Relaxed structures: Cmcm ScGe2(010) on Pnma Ba3GeO(010)

4 cells of ScGe2(010) on 1 of Ba3GeO(010), with [001] along [001]; the film is strained by −0.6% and −1.9% in the plane and +1.3% along its normal. The learned potential PET-MAD placed the film on the substrate, for up to three pairs of terminations. DFT then relaxed up to 6 Å on each side of the interface, with the rest of the substrate held and the rest of the film rigid, and the same atoms of each slab alone.

The strained slab of Cmcm ScGe2(010) alone (32 Ge and 16 Sc atoms), relaxed in r2SCAN+rVV10:
48
Lattice="7.5074 0 0 0 7.5859 0 0 0 25.92" pbc="T T F"
Ge 1.748 1.846 6.495
Ge 5.501 1.846 6.505
Ge 3.624 3.742 6.504
Ge 7.378 3.741 6.501
Ge 1.748 5.639 6.505
Ge 5.501 5.639 6.496
Ge 3.624 7.534 6.5
Ge 7.378 7.535 6.504
Sc 1.748 3.741 8.868
Sc 5.501 3.741 8.868
Sc 1.748 7.534 8.868
Sc 5.501 7.534 8.868
Ge 3.625 1.844 9.583
Ge 7.378 1.844 9.583
Ge 3.624 5.637 9.583
Ge 7.379 5.637 9.583
Ge 1.748 1.844 11.293
Ge 5.502 1.844 11.293
Ge 1.748 5.637 11.293
Ge 5.502 5.637 11.293
Sc 3.625 3.74 12.02
Sc 7.379 3.74 12.02
Sc 3.625 7.533 12.02
Sc 7.379 7.533 12.02
Ge 3.625 1.844 14.212
Ge 7.378 1.844 14.212
Ge 3.625 5.637 14.212
Ge 7.378 5.637 14.212
Ge 1.748 3.74 14.261
Ge 5.502 3.74 14.261
Ge 1.748 7.533 14.261
Ge 5.502 7.533 14.261
Sc 1.746 1.839 16.423
Sc 5.499 1.839 16.423
Sc 1.746 5.632 16.423
Sc 5.499 5.632 16.423
Ge 3.623 3.737 17.177
Ge 7.377 3.737 17.177
Ge 3.623 7.53 17.177
Ge 7.377 7.53 17.177
Ge 1.743 3.74 18.993
Ge 5.496 3.74 18.993
Ge 1.743 7.533 18.993
Ge 5.496 7.533 18.993
Sc 3.619 1.844 19.264
Sc 7.373 1.844 19.264
Sc 3.619 5.637 19.264
Sc 7.373 5.637 19.264

The interface (30 Ba, 42 Ge, 10 O and 16 Sc atoms), relaxed in r2SCAN+rVV10:
98
Lattice="7.5074 0 0 0 7.5859 0 0 0 56" pbc="T T F"
O 4.145 3.684 7.427
Ba 5.199 1.669 7.489
Ba 5.694 5.381 7.597
Ba 2.91 3.92 9.567
Ba 0.664 0.147 9.748
Ge 7.208 3.423 9.725
Ge 3.862 7.307 9.824
Ba 5.333 1.646 11.979
Ba 5.843 5.399 11.955
O 0.057 7.572 12.309
O 3.684 3.782 12.404
Ba 1.61 2.164 12.8
Ba 2.143 5.957 12.8
Ge 3.682 0.236 15.072
Ba 4.296 3.687 15.072
Ge 0.071 4.029 15.072
Ba 6.965 7.48 15.072
Ba 1.61 2.164 17.345
Ba 2.143 5.957 17.345
O 0 0 17.748
O 3.754 3.793 17.748
Ba 5.364 1.629 18.15
Ba 5.897 5.422 18.15
Ba 0.542 0.106 20.423
Ge 7.436 3.557 20.423
Ba 3.212 3.899 20.423
Ge 3.825 7.35 20.423
Ba 5.364 1.629 22.695
Ba 5.897 5.422 22.695
O 0 0 23.098
O 3.754 3.793 23.098
Ba 1.61 2.164 23.501
Ba 2.143 5.957 23.501
Ge 3.682 0.236 25.773
Ba 4.296 3.687 25.773
Ge 0.071 4.029 25.773
Ba 6.965 7.48 25.773
Ba 1.61 2.164 28.046
Ba 2.143 5.957 28.046
O 3.701 3.799 28.443
O 0.054 0.01 28.53
Ba 5.373 1.718 28.811
Ba 5.818 5.483 28.815
Ge 3.834 7.36 30.92
Ge 7.285 3.546 31.036
Ba 0.738 0.122 31.143
Ba 2.916 3.927 31.383
Ba 5.404 1.724 33.048
Ba 5.719 5.582 33.033
O 4.135 3.754 33.711
Sc 3.903 3.718 35.654
Sc 0.197 3.689 35.946
Sc 0.19 7.499 35.991
Sc 3.921 7.482 36.062
Ge 2.062 1.81 36.333
Ge 2.04 5.59 36.335
Ge 5.803 1.807 36.357
Ge 5.82 5.592 36.366
Ge 0.178 1.812 38.142
Ge 3.927 1.839 38.14
Ge 3.926 5.556 38.134
Ge 0.181 5.584 38.154
Sc 2.062 3.697 38.816
Sc 5.804 3.698 38.828
Sc 2.057 7.492 38.794
Sc 5.804 7.492 38.803
Ge 2.055 1.801 41.04
Ge 5.809 1.801 41.04
Ge 2.055 5.594 41.04
Ge 5.809 5.594 41.04
Ge 0.178 3.698 41.089
Ge 3.932 3.698 41.089
Ge 0.178 7.49 41.089
Ge 3.932 7.49 41.089
Sc 0.179 1.801 43.281
Sc 3.932 1.801 43.281
Sc 0.179 5.594 43.281
Sc 3.932 5.594 43.281
Ge 2.055 3.698 44.009
Ge 5.809 3.698 44.009
Ge 2.055 7.49 44.009
Ge 5.809 7.49 44.009
Ge 0.179 3.697 45.704
Ge 3.933 3.697 45.704
Ge 0.179 7.49 45.704
Ge 3.933 7.49 45.704
Sc 2.054 1.8 46.358
Sc 5.808 1.8 46.358
Sc 2.054 5.593 46.358
Sc 5.808 5.593 46.358
Ge 2.06 3.705 48.64
Ge 5.814 3.705 48.64
Ge 2.06 7.498 48.64
Ge 5.814 7.498 48.64
Ge 0.177 1.802 48.652
Ge 3.931 1.802 48.652
Ge 0.177 5.594 48.652
Ge 3.931 5.594 48.652

The strained slab of Cmcm ScGe2(010) alone (32 Ge and 16 Sc atoms), relaxed in r2SCAN+rVV10:
48
Lattice="7.5074 0 0 0 7.5859 0 0 0 25.92" pbc="T T F"
Sc 0.198 3.69 6.65
Sc 3.952 3.69 6.65
Sc 0.198 7.483 6.65
Sc 3.952 7.483 6.65
Ge 2.075 1.793 6.946
Ge 5.829 1.793 6.946
Ge 2.075 5.586 6.946
Ge 5.829 5.586 6.945
Ge 0.199 1.793 8.785
Ge 3.952 1.793 8.785
Ge 0.199 5.586 8.784
Ge 3.952 5.586 8.784
Sc 2.075 3.69 9.427
Sc 5.829 3.689 9.427
Sc 2.075 7.482 9.427
Sc 5.829 7.482 9.427
Ge 2.076 1.793 11.659
Ge 5.83 1.793 11.659
Ge 0.199 3.689 11.707
Ge 3.953 3.689 11.707
Ge 2.076 5.586 11.659
Ge 5.83 5.586 11.659
Ge 0.199 7.482 11.707
Ge 3.953 7.482 11.707
Sc 0.2 1.793 13.899
Sc 3.953 1.793 13.899
Sc 0.2 5.586 13.899
Sc 3.953 5.586 13.899
Ge 2.076 3.689 14.628
Ge 5.83 3.689 14.628
Ge 2.076 7.482 14.628
Ge 5.83 7.482 14.628
Ge 0.2 3.689 16.323
Ge 3.954 3.689 16.323
Ge 0.2 7.482 16.323
Ge 3.954 7.482 16.323
Sc 2.076 1.791 16.977
Sc 5.829 1.791 16.977
Sc 2.076 5.584 16.977
Sc 5.829 5.584 16.977
Ge 0.199 1.793 19.27
Ge 3.952 1.793 19.27
Ge 2.081 3.697 19.259
Ge 5.835 3.697 19.259
Ge 0.199 5.586 19.27
Ge 3.952 5.586 19.27
Ge 2.081 7.489 19.259
Ge 5.835 7.489 19.259
